Relaxed structures from a DFT study of W on Ir's site at the 1/2⟨110⟩ 60° dislocation in Ir (Fm-3m)

They can include metastable forms and reference structures, such as a clean host or a free molecule. Learned potentials proposed many of the starting structures, and made any amorphous part.

The defect in the dipole's cell (Ir629W), relaxed in PBEsol with the first 426 atoms held:
630
Lattice="41.2196 0 -0.6772 1.2199 26.5685 0.7014 0 0 8.1259" pbc="T T T"
Ir 24.336 1.26 -0.314
Ir 26.027 3.374 -0.24
Ir 32.51 5.323 -0.163
Ir 27.737 5.492 -0.171
Ir 22.82 5.698 -0.175
Ir 40.429 3.069 -0.131
Ir 37.247 5.254 -0.142
Ir 34.148 7.5 -0.118
Ir 38.822 7.468 -0.115
Ir 29.502 7.641 -0.119
Ir 24.94 7.872 -0.109
Ir 20.484 8.04 -0.073
Ir 35.735 9.694 -0.085
Ir 40.367 9.702 -0.11
Ir 31.114 9.81 -0.072
Ir 26.536 10.019 -0.053
Ir 16.011 7.983 0.024
Ir 21.998 10.23 -0.01
Ir 28.119 12.183 -0.007
Ir 23.564 12.403 0.025
Ir 17.475 10.246 0.074
Ir 19.005 12.484 0.07
Ir 25.146 14.57 0.064
Ir 15.953 14.682 0.139
Ir 20.551 14.695 0.09
Ir 22.118 16.889 0.12
Ir 12.946 10.178 0.213
Ir 14.444 12.432 0.158
Ir 11.351 14.57 0.23
Ir 23.715 19.074 0.159
Ir 11.497 7.925 0.259
Ir 9.859 12.287 0.304
Ir 23.893 25.694 0.313
Ir 8.376 9.992 0.387
Ir 5.27 12.09 0.448
Ir 6.76 14.384 0.36
Ir 2.274 7.549 0.544
Ir 6.922 7.704 0.468
Ir 3.773 9.811 0.503
Ir 2.463 0.949 0.604
Ir 3.997 3.19 0.607
Ir 0.762 5.301 0.563
Ir 5.506 5.436 0.586
Ir 0.671 11.952 0.553
Ir 7.292 1.122 0.678
Ir 8.803 3.365 0.669
Ir 10.305 5.602 0.677
Ir 12.145 1.304 0.775
Ir 17.028 1.386 0.948
Ir 13.699 3.519 0.879
Ir 21.9 1.357 1.022
Ir 18.641 3.585 1.041
Ir 23.597 3.489 1.104
Ir 15.245 5.711 1.092
Ir 34.88 5.274 1.2
Ir 39.614 5.263 1.228
Ir 30.131 5.398 1.186
Ir 25.317 5.599 1.183
Ir 20.22 5.746 1.175
Ir 36.484 7.469 1.239
Ir 41.159 7.496 1.235
Ir 31.819 7.558 1.235
Ir 27.206 7.746 1.238
Ir 18.258 8.008 1.315
Ir 22.705 7.995 1.259
Ir 33.421 9.737 1.276
Ir 38.051 9.682 1.26
Ir 28.818 9.905 1.289
Ir 24.265 10.141 1.319
Ir 19.733 10.259 1.379
Ir 25.842 12.299 1.363
Ir 21.284 12.469 1.398
Ir 22.851 14.649 1.43
Ir 5.482 23.209 1.39
Ir 6.988 25.452 1.382
Ir 13.752 7.978 1.495
Ir 15.216 10.219 1.49
Ir 16.726 12.467 1.462
Ir 13.652 14.636 1.533
Ir 18.251 14.704 1.465
Ir 24.428 16.827 1.468
Ir 15.171 16.891 1.512
Ir 19.802 16.921 1.481
Ir 12.038 19.034 1.535
Ir 16.707 19.131 1.51
Ir 21.382 19.122 1.511
Ir 8.789 21.141 1.481
Ir 13.537 21.285 1.504
Ir 18.272 21.353 1.531
Ir 10.291 23.387 1.456
Ir 15.081 23.522 1.514
Ir 11.82 25.629 1.454
Ir 12.154 12.372 1.579
Ir 9.054 14.484 1.645
Ir 10.546 16.768 1.584
Ir 7.398 18.868 1.626
Ir 23.007 21.306 1.554
Ir 24.653 23.467 1.613
Ir 19.867 23.557 1.579
Ir 16.652 25.742 1.564
Ir 21.483 25.749 1.647
Ir 9.222 7.81 1.74
Ir 10.664 10.097 1.656
Ir 7.565 12.187 1.735
Ir 5.95 16.577 1.71
Ir 6.079 9.893 1.807
Ir 4.466 14.286 1.794
Ir 1.602 3.119 1.934
Ir 3.131 5.362 1.928
Ir 4.603 7.618 1.871
Ir 1.461 9.747 1.895
Ir 2.972 12.011 1.86
Ir 4.875 1.031 1.997
Ir 6.399 3.274 1.99
Ir 7.892 5.521 1.958
Ir 9.719 1.218 2.072
Ir 11.224 3.461 2.081
Ir 14.583 1.353 2.225
Ir 19.468 1.397 2.347
Ir 16.165 3.555 2.34
Ir 12.782 5.647 2.277
Ir 24.336 1.26 2.395
Ir 21.138 3.581 2.435
Ir 26.027 3.374 2.469
Ir 32.51 5.323 2.546
Ir 27.737 5.492 2.538
Ir 17.706 5.741 2.507
Ir 22.82 5.698 2.534
Ir 40.429 3.069 2.577
Ir 37.247 5.254 2.567
Ir 34.148 7.5 2.59
Ir 38.822 7.468 2.594
Ir 29.502 7.641 2.589
Ir 24.94 7.872 2.6
Ir 20.484 8.04 2.636
Ir 35.735 9.694 2.624
Ir 40.367 9.702 2.598
Ir 31.114 9.81 2.636
Ir 16.011 7.983 2.732
Ir 26.536 10.019 2.656
Ir 21.998 10.23 2.698
Ir 28.119 12.183 2.702
Ir 23.564 12.403 2.733
Ir 4.559 25.355 2.693
Ir 17.475 10.246 2.783
Ir 19.005 12.484 2.778
Ir 25.146 14.57 2.772
Ir 15.953 14.682 2.848
Ir 20.551 14.695 2.799
Ir 17.486 16.921 2.847
Ir 22.118 16.889 2.828
Ir 6.395 21.055 2.807
Ir 11.166 21.22 2.848
Ir 7.888 23.301 2.78
Ir 12.688 23.464 2.837
Ir 9.407 25.544 2.772
Ir 12.946 10.178 2.922
Ir 14.444 12.432 2.867
Ir 11.351 14.57 2.938
Ir 12.857 16.839 2.896
Ir 9.711 18.96 2.923
Ir 14.371 19.093 2.871
Ir 19.045 19.142 2.863
Ir 23.715 19.074 2.867
Ir 15.905 21.333 2.87
Ir 20.639 21.343 2.898
Ir 17.475 23.554 2.904
Ir 14.233 25.7 2.857
Ir 11.497 7.925 2.968
Ir 9.859 12.287 3.013
Ir 8.244 16.68 2.993
Ir 22.258 23.529 2.953
Ir 23.893 25.694 3.022
Ir 19.07 25.762 2.969
Ir 8.376 9.992 3.096
Ir 6.76 14.384 3.069
Ir 5.106 18.754 3.079
Ir 6.922 7.704 3.177
Ir 3.773 9.811 3.212
Ir 5.27 12.09 3.156
Ir 2.463 0.949 3.312
Ir 3.997 3.19 3.316
Ir 0.762 5.301 3.272
Ir 5.506 5.436 3.295
Ir 2.274 7.549 3.253
Ir 0.671 11.952 3.262
Ir 7.292 1.122 3.386
Ir 8.803 3.365 3.377
Ir 10.305 5.602 3.386
Ir 12.145 1.304 3.484
Ir 13.699 3.519 3.587
Ir 17.028 1.386 3.657
Ir 21.9 1.357 3.731
Ir 18.641 3.585 3.749
Ir 23.597 3.489 3.813
Ir 15.245 5.711 3.801
Ir 34.88 5.274 3.908
Ir 39.614 5.263 3.937
Ir 30.131 5.398 3.894
Ir 25.317 5.599 3.892
Ir 20.22 5.746 3.883
Ir 36.484 7.469 3.947
Ir 41.159 7.496 3.944
Ir 31.819 7.558 3.943
Ir 27.206 7.746 3.947
Ir 18.258 8.008 4.023
Ir 22.705 7.995 3.968
Ir 33.421 9.737 3.985
Ir 38.051 9.682 3.968
Ir 28.818 9.905 3.998
Ir 24.265 10.141 4.028
Ir 19.733 10.259 4.088
Ir 25.842 12.299 4.071
Ir 21.284 12.469 4.106
Ir 22.851 14.649 4.139
Ir 5.482 23.209 4.098
Ir 6.988 25.452 4.091
Ir 13.752 7.978 4.203
Ir 15.216 10.219 4.199
Ir 16.726 12.467 4.17
Ir 13.652 14.636 4.241
Ir 18.251 14.704 4.174
Ir 24.428 16.827 4.177
Ir 15.171 16.891 4.221
Ir 19.802 16.921 4.19
Ir 12.038 19.034 4.244
Ir 16.707 19.132 4.218
Ir 21.382 19.122 4.219
Ir 8.789 21.141 4.19
Ir 13.537 21.285 4.213
Ir 18.272 21.353 4.239
Ir 10.291 23.387 4.164
Ir 15.081 23.522 4.222
Ir 11.82 25.629 4.163
Ir 12.154 12.372 4.288
Ir 10.546 16.768 4.292
Ir 7.398 18.868 4.335
Ir 23.007 21.306 4.263
Ir 24.653 23.467 4.322
Ir 19.867 23.557 4.287
Ir 16.652 25.742 4.273
Ir 9.222 7.81 4.449
Ir 10.664 10.097 4.365
Ir 7.565 12.187 4.444
Ir 9.054 14.484 4.353
Ir 5.95 16.577 4.419
Ir 21.483 25.749 4.355
Ir 6.079 9.893 4.516
Ir 4.466 14.286 4.503
Ir 1.602 3.119 4.642
Ir 3.131 5.362 4.637
Ir 4.603 7.618 4.579
Ir 1.461 9.747 4.604
Ir 2.972 12.011 4.569
Ir 4.875 1.031 4.705
Ir 6.399 3.274 4.699
Ir 7.892 5.521 4.667
Ir 9.719 1.218 4.78
Ir 11.224 3.461 4.79
Ir 14.583 1.353 4.933
Ir 16.165 3.555 5.048
Ir 12.782 5.647 4.985
Ir 24.336 1.26 5.103
Ir 19.468 1.397 5.056
Ir 21.138 3.581 5.144
Ir 26.027 3.374 5.178
Ir 27.737 5.492 5.246
Ir 17.706 5.741 5.216
Ir 22.82 5.698 5.243
Ir 40.429 3.069 5.286
Ir 32.51 5.323 5.254
Ir 37.247 5.254 5.275
Ir 34.148 7.5 5.299
Ir 38.822 7.468 5.302
Ir 29.502 7.641 5.298
Ir 24.94 7.872 5.308
Ir 20.484 8.04 5.344
Ir 35.735 9.694 5.333
Ir 40.367 9.702 5.307
Ir 31.114 9.81 5.345
Ir 16.011 7.983 5.441
Ir 26.536 10.019 5.365
Ir 21.998 10.23 5.407
Ir 28.119 12.183 5.411
Ir 23.564 12.403 5.442
Ir 4.559 25.355 5.402
Ir 17.475 10.246 5.492
Ir 19.005 12.484 5.487
Ir 25.146 14.57 5.481
Ir 20.551 14.695 5.508
Ir 22.118 16.889 5.537
Ir 6.395 21.055 5.516
Ir 7.888 23.301 5.489
Ir 12.688 23.464 5.546
Ir 9.407 25.544 5.481
Ir 12.946 10.178 5.63
Ir 14.444 12.432 5.576
Ir 11.351 14.57 5.647
Ir 15.953 14.682 5.556
Ir 12.857 16.839 5.605
Ir 17.486 16.921 5.556
Ir 9.711 18.96 5.631
Ir 14.371 19.093 5.58
Ir 19.045 19.142 5.572
Ir 23.715 19.074 5.576
Ir 11.166 21.22 5.557
Ir 15.905 21.333 5.579
Ir 20.639 21.343 5.607
Ir 17.475 23.554 5.613
Ir 14.233 25.7 5.565
Ir 11.497 7.925 5.676
Ir 9.859 12.287 5.722
Ir 8.244 16.68 5.702
Ir 22.258 23.529 5.662
Ir 23.893 25.694 5.73
Ir 19.07 25.762 5.678
Ir 8.376 9.992 5.804
Ir 6.76 14.384 5.778
Ir 5.106 18.754 5.788
Ir 6.922 7.704 5.885
Ir 3.773 9.811 5.921
Ir 5.27 12.09 5.865
Ir 2.463 0.949 6.021
Ir 3.997 3.19 6.024
Ir 0.762 5.301 5.981
Ir 5.506 5.436 6.003
Ir 2.274 7.549 5.961
Ir 0.671 11.952 5.971
Ir 7.292 1.122 6.095
Ir 8.803 3.365 6.086
Ir 10.305 5.602 6.094
Ir 12.145 1.304 6.192
Ir 13.699 3.519 6.296
Ir 17.028 1.386 6.366
Ir 21.9 1.357 6.439
Ir 23.597 3.489 6.521
Ir 18.641 3.585 6.458
Ir 15.245 5.711 6.509
Ir 34.88 5.274 6.617
Ir 39.614 5.263 6.645
Ir 30.131 5.398 6.603
Ir 25.317 5.599 6.6
Ir 20.22 5.746 6.592
Ir 36.484 7.469 6.656
Ir 41.159 7.496 6.652
Ir 31.819 7.558 6.652
Ir 27.206 7.746 6.655
Ir 18.258 8.008 6.732
Ir 22.705 7.995 6.677
Ir 33.421 9.737 6.694
Ir 38.051 9.682 6.677
Ir 28.818 9.905 6.707
Ir 24.265 10.141 6.737
Ir 19.733 10.259 6.796
Ir 25.842 12.299 6.78
Ir 21.284 12.469 6.815
Ir 22.851 14.649 6.848
Ir 5.482 23.209 6.807
Ir 6.988 25.452 6.799
Ir 13.752 7.978 6.912
Ir 15.216 10.219 6.908
Ir 16.726 12.467 6.879
Ir 18.251 14.704 6.882
Ir 24.428 16.827 6.886
Ir 15.171 16.891 6.929
Ir 19.802 16.921 6.899
Ir 16.707 19.132 6.927
Ir 21.382 19.122 6.928
Ir 8.789 21.141 6.899
Ir 13.537 21.285 6.922
Ir 18.272 21.353 6.948
Ir 10.291 23.387 6.873
Ir 15.081 23.522 6.931
Ir 11.82 25.629 6.871
Ir 12.154 12.372 6.997
Ir 13.652 14.636 6.95
Ir 10.546 16.768 7.001
Ir 7.398 18.868 7.043
Ir 12.038 19.034 6.952
Ir 23.007 21.306 6.971
Ir 24.653 23.467 7.03
Ir 19.867 23.557 6.996
Ir 16.652 25.742 6.982
Ir 10.664 10.097 7.074
Ir 9.054 14.484 7.062
Ir 5.95 16.577 7.128
Ir 21.483 25.749 7.064
Ir 9.222 7.81 7.158
Ir 6.079 9.893 7.224
Ir 7.565 12.187 7.153
Ir 4.466 14.286 7.211
Ir 3.131 5.362 7.346
Ir 4.603 7.618 7.288
Ir 1.461 9.747 7.313
Ir 2.972 12.011 7.277
Ir 4.875 1.031 7.414
Ir 1.602 3.119 7.351
Ir 6.399 3.274 7.407
Ir 7.892 5.521 7.376
Ir 9.719 1.218 7.489
Ir 11.224 3.461 7.498
Ir 14.583 1.353 7.642
Ir 12.782 5.647 7.694
Ir 19.468 1.397 7.765
Ir 16.165 3.555 7.757
Ir 21.138 3.581 7.852
Ir 17.706 5.741 7.925
Ir 4.559 25.355 8.11
Ir 6.395 21.055 8.225
Ir 7.888 23.301 8.198
Ir 9.407 25.544 8.19
Ir 12.857 16.839 8.313
Ir 17.486 16.921 8.265
Ir 9.711 18.96 8.34
Ir 14.371 19.093 8.289
Ir 19.045 19.142 8.28
Ir 11.166 21.22 8.266
Ir 15.905 21.333 8.287
Ir 20.639 21.343 8.316
Ir 12.688 23.464 8.254
Ir 17.475 23.554 8.321
Ir 14.233 25.7 8.274
Ir 8.244 16.68 8.411
Ir 22.258 23.529 8.371
Ir 19.07 25.762 8.387
Ir 5.106 18.754 8.497
Ir 34.022 0.871 -0.261
Ir 29.193 1.037 -0.291
Ir 38.853 0.858 -0.189
Ir 35.644 3.057 -0.192
Ir 30.855 3.17 -0.223
Ir 37.292 11.902 -0.064
Ir 38.823 14.135 -0.054
Ir 40.335 16.383 -0.076
Ir 41.799 18.629 -0.056
Ir 32.692 11.982 -0.033
Ir 34.264 14.156 0.003
Ir 29.707 14.349 0.036
Ir 35.819 16.357 0.026
Ir 31.285 16.506 0.08
Ir 26.727 16.74 0.108
Ir 32.862 18.648 0.142
Ir 37.283 18.632 0.101
Ir 28.341 18.902 0.158
W 35.268 20.835 0.213
Ir 30.196 21.046 0.211
Ir 25.381 21.24 0.206
Ir 40.233 20.884 0.273
Ir 36.8 22.998 0.329
Ir 31.911 23.151 0.285
Ir 27.057 23.379 0.269
Ir 28.734 25.496 0.338
Ir 3.663 16.476 0.445
Ir 38.499 25.238 0.435
Ir 33.604 25.275 0.367
Ir 2.171 14.211 0.515
Ir 41.776 23.071 0.47
Ir 36.432 0.848 1.122
Ir 31.61 0.942 1.073
Ir 26.767 1.149 1.052
Ir 33.252 3.098 1.143
Ir 28.448 3.264 1.122
Ir 38.035 3.05 1.188
Ir 34.992 11.923 1.308
Ir 39.59 11.914 1.265
Ir 30.4 12.071 1.334
Ir 36.546 14.124 1.33
Ir 41.102 14.162 1.254
Ir 38.075 16.366 1.335
Ir 3.974 20.986 1.341
Ir 2.13 25.278 1.272
Ir 31.983 14.233 1.375
Ir 27.43 14.466 1.406
Ir 33.553 16.394 1.411
Ir 39.537 18.627 1.401
Ir 29.012 16.631 1.451
Ir 35.064 18.566 1.5
Ir 30.616 18.785 1.508
Ir 26.036 19 1.513
Ir 32.679 20.937 1.565
Ir 37.755 20.867 1.587
Ir 27.772 21.152 1.562
Ir 34.361 23.028 1.644
Ir 29.479 23.271 1.629
Ir 39.316 23.034 1.74
Ir 36.032 25.219 1.743
Ir 31.169 25.38 1.703
Ir 26.31 25.604 1.682
Ir 2.838 18.653 1.85
Ir 0.052 0.888 1.906
Ir 1.383 16.411 1.884
Ir 40.911 25.24 1.85
Ir 34.022 0.876 2.447
Ir 29.19 1.039 2.416
Ir 1.489 20.937 2.43
Ir 38.85 0.856 2.52
Ir 35.644 3.059 2.516
Ir 30.857 3.166 2.487
Ir 37.292 11.902 2.645
Ir 40.337 16.382 2.632
Ir 41.802 18.624 2.649
Ir 32.692 11.98 2.676
Ir 38.823 14.136 2.653
Ir 34.263 14.151 2.711
Ir 29.708 14.349 2.745
Ir 35.825 16.327 2.739
Ir 3.051 23.118 2.665
Ir 31.285 16.506 2.79
Ir 26.726 16.74 2.816
Ir 37.298 18.581 2.804
Ir 32.852 18.642 2.852
Ir 28.338 18.901 2.865
Ir 35.256 20.864 2.89
Ir 30.155 21.046 2.926
Ir 25.384 21.241 2.915
Ir 40.279 20.886 2.994
Ir 31.91 23.148 2.993
Ir 27.058 23.38 2.977
Ir 28.734 25.497 3.046
Ir 36.842 23.021 3.05
Ir 38.467 25.215 3.137
Ir 33.59 25.294 3.086
Ir 2.171 14.211 3.224
Ir 3.663 16.476 3.153
Ir 41.797 23.078 3.182
Ir 36.433 0.847 3.83
Ir 31.61 0.94 3.785
Ir 26.767 1.149 3.761
Ir 28.446 3.264 3.831
Ir 38.035 3.049 3.896
Ir 33.252 3.098 3.852
Ir 34.991 11.921 4.017
Ir 39.59 11.917 3.974
Ir 30.4 12.072 4.043
Ir 36.547 14.118 4.042
Ir 41.103 14.162 3.962
Ir 38.083 16.359 4.046
Ir 3.97 20.986 4.049
Ir 2.137 25.282 3.981
Ir 31.984 14.235 4.083
Ir 27.43 14.465 4.114
Ir 33.555 16.399 4.121
Ir 39.544 18.626 4.108
Ir 29.012 16.631 4.16
Ir 35.076 18.579 4.192
Ir 30.613 18.787 4.217
Ir 26.034 18.999 4.222
Ir 32.638 20.93 4.277
Ir 37.794 20.858 4.291
Ir 27.764 21.152 4.273
Ir 29.472 23.274 4.339
Ir 34.343 23.043 4.362
Ir 31.162 25.38 4.412
Ir 26.31 25.604 4.391
Ir 39.325 23.041 4.451
Ir 36.024 25.219 4.45
Ir 0.051 0.889 4.614
Ir 1.384 16.41 4.593
Ir 2.838 18.651 4.559
Ir 40.915 25.243 4.557
Ir 29.19 1.039 5.127
Ir 1.498 20.937 5.144
Ir 34.022 0.874 5.158
Ir 38.851 0.857 5.228
Ir 35.644 3.058 5.225
Ir 30.856 3.167 5.193
Ir 40.338 16.381 5.343
Ir 37.292 11.902 5.353
Ir 32.692 11.98 5.385
Ir 38.823 14.135 5.364
Ir 34.263 14.152 5.42
Ir 35.825 16.335 5.433
Ir 41.803 18.623 5.361
Ir 3.049 23.121 5.374
Ir 29.708 14.349 5.453
Ir 31.285 16.506 5.498
Ir 26.726 16.74 5.525
Ir 37.298 18.585 5.51
Ir 32.853 18.642 5.559
Ir 28.337 18.902 5.577
Ir 30.155 21.044 5.622
Ir 25.384 21.24 5.623
Ir 35.255 20.88 5.671
Ir 40.276 20.883 5.683
Ir 36.845 23.031 5.745
Ir 31.907 23.146 5.701
Ir 27.057 23.38 5.687
Ir 38.469 25.218 5.848
Ir 33.587 25.294 5.776
Ir 28.735 25.496 5.756
Ir 2.171 14.211 5.933
Ir 3.663 16.476 5.862
Ir 41.788 23.079 5.889
Ir 36.432 0.848 6.538
Ir 31.611 0.941 6.496
Ir 26.767 1.149 6.47
Ir 28.448 3.264 6.54
Ir 33.252 3.098 6.562
Ir 38.035 3.05 6.605
Ir 34.992 11.923 6.726
Ir 39.59 11.914 6.683
Ir 41.102 14.162 6.672
Ir 2.136 25.282 6.69
Ir 30.4 12.071 6.751
Ir 36.545 14.124 6.752
Ir 31.982 14.234 6.792
Ir 27.43 14.466 6.823
Ir 33.554 16.395 6.831
Ir 38.077 16.364 6.756
Ir 39.535 18.637 6.823
Ir 3.966 20.987 6.755
Ir 29.012 16.632 6.868
Ir 35.071 18.562 6.875
Ir 30.618 18.787 6.925
Ir 26.035 19 6.931
Ir 32.679 20.94 6.987
Ir 37.754 20.879 6.999
Ir 27.77 21.152 6.984
Ir 29.478 23.27 7.049
Ir 34.369 23.031 7.088
Ir 31.168 25.38 7.121
Ir 26.31 25.604 7.099
Ir 39.318 23.043 7.161
Ir 36.034 25.221 7.162
Ir 0.053 0.889 7.322
Ir 1.383 16.411 7.304
Ir 2.837 18.653 7.269
Ir 40.915 25.243 7.265
Ir 1.481 20.938 7.848
Ir 3.046 23.117 8.083
